Relaxed structures: Pnma PdSi(101) on Pmmn Cu3Al(001)

3 cells of PdSi(101) on 4 of Cu3Al(001), with [10-1] along [100]; the film is strained by +0.4% and −0.4% in the plane and +0.2% along its normal. The learned potential PET-MAD placed the film on the substrate, for up to three pairs of terminations. DFT then relaxed up to 6 Å on each side of the interface, with the rest of the substrate held and the rest of the film rigid, and the same atoms of each slab alone.

The interface (24 Al, 72 Cu, 36 Pd and 36 Si atoms), relaxed in r2SCAN+rVV10:
168
Lattice="8.3503 0 0 0 10.1922 0 0 0 38.4" pbc="T T F"
Cu 2.086 1.264 7.206
Cu 6.261 1.264 7.206
Cu 2.086 3.83 7.205
Cu 6.261 3.83 7.205
Cu 2.086 6.36 7.206
Cu 6.261 6.36 7.206
Cu 2.086 8.926 7.205
Cu 6.261 8.926 7.205
Al 4.174 2.549 7.727
Al 8.349 2.549 7.727
Al 4.174 7.645 7.727
Al 8.349 7.645 7.727
Cu 0 5.094 7.807
Cu 4.175 5.094 7.807
Cu 0 10.19 7.807
Cu 4.175 10.19 7.807
Al 2.089 0 9.348
Al 6.265 0 9.348
Al 2.089 5.096 9.348
Al 6.265 5.096 9.348
Cu 2.088 2.547 9.363
Cu 6.263 2.547 9.363
Cu 2.088 7.643 9.363
Cu 6.263 7.643 9.363
Cu 0 1.281 10.054
Cu 4.175 1.281 10.054
Cu -0.001 3.815 10.055
Cu 4.175 3.815 10.055
Cu 0 6.377 10.054
Cu 4.175 6.377 10.054
Cu -0.001 8.911 10.055
Cu 4.175 8.911 10.055
Cu 2.088 1.276 11.534
Cu 6.263 1.276 11.534
Cu 2.088 3.819 11.532
Cu 6.263 3.819 11.532
Cu 2.088 6.372 11.534
Cu 6.263 6.372 11.534
Cu 2.088 8.915 11.532
Cu 6.263 8.915 11.532
Cu 0 0 12.263
Cu 4.175 0 12.263
Al 0 2.548 12.275
Al 4.175 2.548 12.275
Cu 0 5.096 12.263
Cu 4.175 5.096 12.263
Al 0 7.644 12.275
Al 4.175 7.644 12.275
Al 2.088 0 13.729
Al 6.263 0 13.729
Cu 2.088 2.548 13.741
Cu 6.263 2.548 13.741
Al 2.088 5.096 13.729
Al 6.263 5.096 13.729
Cu 2.088 7.644 13.741
Cu 6.263 7.644 13.741
Cu 0.008 1.256 14.494
Cu 4.171 1.269 14.511
Cu 4.181 3.829 14.504
Cu 8.348 3.822 14.481
Cu 4.181 6.364 14.505
Cu 8.348 6.371 14.481
Cu 0.008 8.936 14.494
Cu 4.171 8.924 14.511
Cu 6.261 1.279 15.944
Cu 2.095 3.799 15.948
Cu 2.095 6.395 15.949
Cu 6.261 8.915 15.944
Cu 2.093 1.25 15.963
Cu 6.253 3.831 15.965
Cu 6.253 6.363 15.965
Cu 2.093 8.943 15.963
Cu 8.315 5.097 16.649
Cu 4.14 0.001 16.748
Al 4.176 2.544 16.729
Al 8.346 2.53 16.665
Cu 4.202 5.097 16.75
Al 4.176 7.65 16.73
Al 8.347 7.663 16.666
Cu 0.054 0 16.77
Al 6.268 0.002 18.076
Cu 2.082 2.501 18.148
Al 2.096 5.097 18.064
Cu 6.244 7.643 18.149
Cu 6.243 2.553 18.152
Cu 2.082 7.694 18.15
Al 6.188 5.098 18.333
Al 2.115 0.001 18.403
Cu 8.34 3.867 18.796
Cu 8.34 6.328 18.797
Cu 4.273 1.276 19.046
Cu 8.281 1.347 19.029
Cu 4.087 3.811 19.032
Cu 4.088 6.385 19.031
Cu 8.28 8.849 19.032
Cu 4.275 8.92 19.048
Pd 6.338 0.007 20.578
Pd 2.186 1.782 20.634
Pd 6.324 3.395 20.595
Pd 2.114 5.106 20.597
Pd 6.323 6.815 20.595
Pd 2.187 8.424 20.634
Si 0.466 0.007 20.907
Si 0.396 3.364 20.973
Si 0.395 6.846 20.972
Si 3.91 0.007 21.164
Si 3.947 3.401 21.352
Si 3.947 6.807 21.35
Si 5.859 1.692 22.247
Si 5.877 5.104 22.247
Si 5.859 8.517 22.248
Si 1.075 1.702 22.858
Si 1.06 5.105 22.887
Si 1.075 8.509 22.858
Pd 7.632 0.007 23.114
Pd 3.506 1.644 23.128
Pd 7.608 3.389 23.132
Pd 3.488 5.106 23.131
Pd 7.608 6.815 23.132
Pd 3.505 8.566 23.128
Pd 1.698 0.016 24.677
Pd 5.892 1.698 24.698
Pd 1.707 3.389 24.67
Pd 5.884 5.101 24.7
Pd 1.706 6.835 24.67
Pd 5.892 8.503 24.698
Si 4.119 3.39 24.927
Si 4.119 6.815 24.928
Si 4.128 0.006 24.965
Si 7.656 3.39 25.527
Si 7.656 6.787 25.527
Si 7.656 10.185 25.527
Si 1.249 1.721 26.409
Si 1.249 5.119 26.409
Si 1.249 8.516 26.409
Si 4.791 1.706 26.988
Si 4.791 5.103 26.988
Si 4.791 8.501 26.988
Pd 3.018 0.011 27.228
Pd 7.224 1.698 27.24
Pd 3.018 3.408 27.228
Pd 7.224 5.096 27.24
Pd 3.018 6.806 27.228
Pd 7.224 8.493 27.24
Pd 5.44 0.007 28.746
Pd 5.44 3.405 28.746
Pd 5.44 6.802 28.746
Pd 1.267 1.706 28.784
Pd 1.267 5.103 28.784
Pd 1.267 8.501 28.784
Si 7.897 0.007 29.104
Si 7.897 3.404 29.104
Si 7.897 6.801 29.104
Si 3.123 0.005 29.685
Si 3.123 3.402 29.685
Si 3.123 6.8 29.685
Si 5.058 1.708 30.639
Si 5.058 5.105 30.639
Si 5.058 8.503 30.639
Pd 6.847 0.013 31.222
Si 0.26 1.712 31.165
Pd 2.676 1.703 31.236
Pd 6.847 3.41 31.222
Si 0.26 5.109 31.165
Pd 2.676 5.101 31.236
Pd 6.847 6.807 31.222
Si 0.26 8.507 31.165
Pd 2.676 8.498 31.236

The strained slab of Pnma PdSi(101) alone (36 Pd and 36 Si atoms), relaxed in r2SCAN+rVV10:
72
Lattice="8.3503 0 0 0 10.1922 0 0 0 24" pbc="T T F"
Pd 6.288 0.011 6.724
Pd 2.09 1.707 6.697
Pd 6.288 3.408 6.724
Pd 2.09 5.104 6.697
Pd 6.288 6.805 6.724
Pd 2.09 8.502 6.697
Si 0.349 0.008 6.777
Si 0.349 3.406 6.777
Si 0.349 6.803 6.777
Si 3.896 0.009 7.242
Si 3.896 3.406 7.242
Si 3.896 6.804 7.242
Si 5.821 1.709 8.251
Si 5.821 5.107 8.251
Si 5.821 8.504 8.251
Si 1.058 1.708 8.838
Si 1.058 5.105 8.838
Si 1.058 8.502 8.838
Pd 7.696 0.007 9.177
Pd 3.491 1.709 9.186
Pd 7.696 3.405 9.177
Pd 3.491 5.107 9.186
Pd 7.696 6.802 9.177
Pd 3.491 8.504 9.186
Pd 1.732 0.017 10.74
Pd 5.927 1.704 10.732
Pd 1.732 3.415 10.74
Pd 5.927 5.102 10.732
Pd 1.732 6.812 10.74
Pd 5.927 8.499 10.732
Si 4.154 0.007 10.93
Si 4.154 3.405 10.93
Si 4.154 6.802 10.93
Si 7.707 3.391 11.561
Si 7.707 6.788 11.561
Si 7.707 10.185 11.561
Si 1.299 1.722 12.443
Si 1.299 5.119 12.443
Si 1.299 8.517 12.443
Si 4.842 1.706 13.022
Si 4.842 5.104 13.022
Si 4.842 8.501 13.022
Pd 3.069 0.011 13.262
Pd 7.275 1.699 13.274
Pd 3.069 3.409 13.262
Pd 7.275 5.096 13.274
Pd 3.069 6.806 13.262
Pd 7.275 8.494 13.274
Pd 5.49 0.008 14.78
Pd 1.318 1.706 14.818
Pd 5.49 3.405 14.78
Pd 1.318 5.104 14.818
Pd 5.49 6.802 14.78
Pd 1.318 8.501 14.818
Si 7.948 0.007 15.138
Si 7.948 3.405 15.138
Si 7.948 6.802 15.138
Si 3.173 0.005 15.719
Si 3.173 3.403 15.719
Si 3.173 6.8 15.719
Si 5.109 1.709 16.673
Si 5.109 5.106 16.673
Si 5.109 8.503 16.673
Si 0.311 1.713 17.199
Si 0.311 5.11 17.199
Si 0.311 8.507 17.199
Pd 6.898 0.013 17.256
Pd 2.727 1.704 17.27
Pd 6.898 3.41 17.256
Pd 2.727 5.101 17.27
Pd 6.898 6.808 17.256
Pd 2.727 8.499 17.27

The interface (24 Al, 72 Cu, 36 Pd and 36 Si atoms), relaxed in r2SCAN+rVV10:
168
Lattice="8.3503 0 0 0 10.1922 0 0 0 38.4" pbc="T T F"
Cu 2.089 2.546 7.208
Cu 6.264 2.546 7.208
Al 2.087 5.094 7.162
Al 6.262 5.094 7.162
Cu 2.089 7.642 7.208
Cu 6.264 7.642 7.208
Al 2.087 10.19 7.162
Al 6.262 10.19 7.162
Cu 0 1.275 7.808
Cu 4.176 1.275 7.808
Cu 0.001 3.814 7.808
Cu 4.176 3.814 7.808
Cu 0 6.371 7.808
Cu 4.176 6.371 7.808
Cu 0.001 8.91 7.808
Cu 4.176 8.91 7.808
Cu 2.086 1.273 9.354
Cu 6.261 1.273 9.354
Cu 2.088 3.821 9.354
Cu 6.263 3.821 9.354
Cu 2.086 6.369 9.354
Cu 6.261 6.369 9.354
Cu 2.088 8.917 9.354
Cu 6.263 8.917 9.354
Cu 0 5.095 10.04
Cu 4.175 5.095 10.04
Cu 0 10.191 10.04
Cu 4.175 10.191 10.04
Al -0.001 2.548 10.063
Al 4.175 2.548 10.063
Al -0.001 7.644 10.063
Al 4.175 7.644 10.063
Al 2.087 0 11.547
Al 6.263 0 11.547
Cu 2.088 2.546 11.545
Cu 6.263 2.546 11.545
Al 2.087 5.096 11.547
Al 6.263 5.096 11.547
Cu 2.088 7.643 11.545
Cu 6.263 7.643 11.545
Cu 0 1.27 12.279
Cu 4.175 1.27 12.279
Cu 0 3.826 12.279
Cu 4.175 3.826 12.279
Cu 0 6.366 12.279
Cu 4.175 6.366 12.279
Cu 0 8.922 12.279
Cu 4.175 8.922 12.279
Cu 2.088 1.278 13.729
Cu 6.263 1.278 13.729
Cu 2.088 3.818 13.729
Cu 6.263 3.818 13.729
Cu 2.088 6.374 13.729
Cu 6.263 6.374 13.729
Cu 2.088 8.914 13.729
Cu 6.263 8.914 13.729
Cu 4.189 -0.001 14.483
Al 0 2.547 14.514
Al 4.177 2.533 14.489
Cu 0.009 5.093 14.476
Cu 4.169 5.096 14.456
Al 8.348 7.643 14.513
Al 4.179 7.66 14.491
Cu 8.336 10.191 14.506
Al 6.269 5.097 15.927
Al 2.087 10.188 15.923
Cu 6.266 2.511 15.987
Cu 2.081 2.554 15.983
Al 2.079 5.088 15.967
Cu 2.081 7.63 15.976
Cu 6.267 7.683 15.994
Al 6.263 10.189 15.994
Cu 4.16 3.82 16.643
Cu 4.161 6.374 16.645
Cu 4.195 1.243 16.741
Cu 0.004 3.826 16.749
Cu 0.007 6.349 16.74
Cu 8.329 1.254 16.771
Cu 4.206 8.945 16.754
Cu 8.322 8.925 16.772
Cu 2.08 1.241 18.1
Cu 6.251 3.815 18.105
Cu 6.25 6.388 18.1
Cu 2.088 8.928 18.087
Cu 2.029 3.819 18.246
Cu 2.04 6.353 18.222
Cu 6.259 1.254 18.272
Cu 6.261 8.945 18.346
Cu 4.154 5.092 18.747
Al 4.114 2.624 18.822
Al 4.111 7.56 18.846
Al 0.019 2.543 18.981
Cu 8.226 5.083 19.034
Al 0.042 7.604 18.958
Cu 4.069 0.017 19.128
Cu 0.176 10.16 19.119
Pd 2.168 1.761 20.608
Pd 6.369 3.249 20.635
Pd 2.196 5.131 20.622
Pd 6.396 6.91 20.622
Pd 2.197 8.541 20.605
Pd 6.433 0.172 20.702
Si 4.699 5.104 20.95
Si 4.678 8.693 20.983
Si 4.578 1.616 21.052
Si 8.119 5.133 21.341
Si 8.149 8.636 21.325
Si 8.207 1.711 21.474
Si 1.746 0.034 22.296
Si 1.756 3.476 22.289
Si 1.75 6.83 22.258
Si 5.313 6.837 22.837
Si 5.29 3.459 22.89
Si 5.293 0.046 22.981
Pd 3.506 5.175 23.147
Pd 7.734 6.853 23.14
Pd 3.505 8.498 23.15
Pd 7.722 0.02 23.233
Pd 3.47 1.757 23.183
Pd 7.721 3.492 23.165
Pd 1.778 0.021 24.743
Pd 5.938 1.773 24.721
Pd 1.768 3.47 24.737
Pd 5.932 5.174 24.703
Pd 1.77 6.836 24.728
Pd 5.931 8.516 24.718
Si 0.012 1.752 24.985
Si 8.348 5.163 24.979
Si 0.005 8.518 24.999
Si 3.537 1.733 25.565
Si 3.537 5.13 25.565
Si 3.537 8.527 25.565
Si 5.48 0.064 26.447
Si 5.48 3.461 26.447
Si 5.48 6.859 26.447
Si 0.672 0.049 27.026
Si 0.672 3.446 27.026
Si 0.672 6.843 27.026
Pd 3.105 0.041 27.278
Pd 7.25 1.751 27.266
Pd 3.105 3.439 27.278
Pd 7.25 5.148 27.266
Pd 3.105 6.836 27.278
Pd 7.25 8.546 27.266
Pd 5.498 0.049 28.822
Pd 1.321 1.747 28.784
Pd 5.498 3.446 28.822
Pd 1.321 5.145 28.784
Pd 5.498 6.843 28.822
Pd 1.321 8.542 28.784
Si 3.778 1.747 29.142
Si 3.778 5.144 29.142
Si 3.778 8.542 29.142
Si 7.354 1.745 29.723
Si 7.354 5.142 29.723
Si 7.354 8.54 29.723
Si 0.939 0.051 30.677
Si 0.939 3.448 30.677
Si 0.939 6.846 30.677
Si 4.491 0.055 31.203
Si 4.491 3.452 31.203
Si 4.491 6.85 31.203
Pd 6.908 0.046 31.274
Pd 2.728 1.753 31.26
Pd 6.908 3.443 31.274
Pd 2.728 5.15 31.26
Pd 6.908 6.841 31.274
Pd 2.728 8.547 31.26
